Relaxed crystal structures

CrRh4 (I4/m), relaxed in r2SCAN:
{"group": "I4/m", "cell": {"a": 5.986, "c": 3.806}, "sites": [["Cr", "2a", 0, 0, 0], ["Rh", "8h", 0.2003, 0.398, 0]]}

CrNi4 (I4/m), relaxed in revTPSS:
{"group": "I4/m", "cell": {"a": 5.504, "c": 3.443}, "sites": [["Cr", "2a", 0, 0, 0], ["Ni", "8h", 0.2017, 0.3997, 0]]}
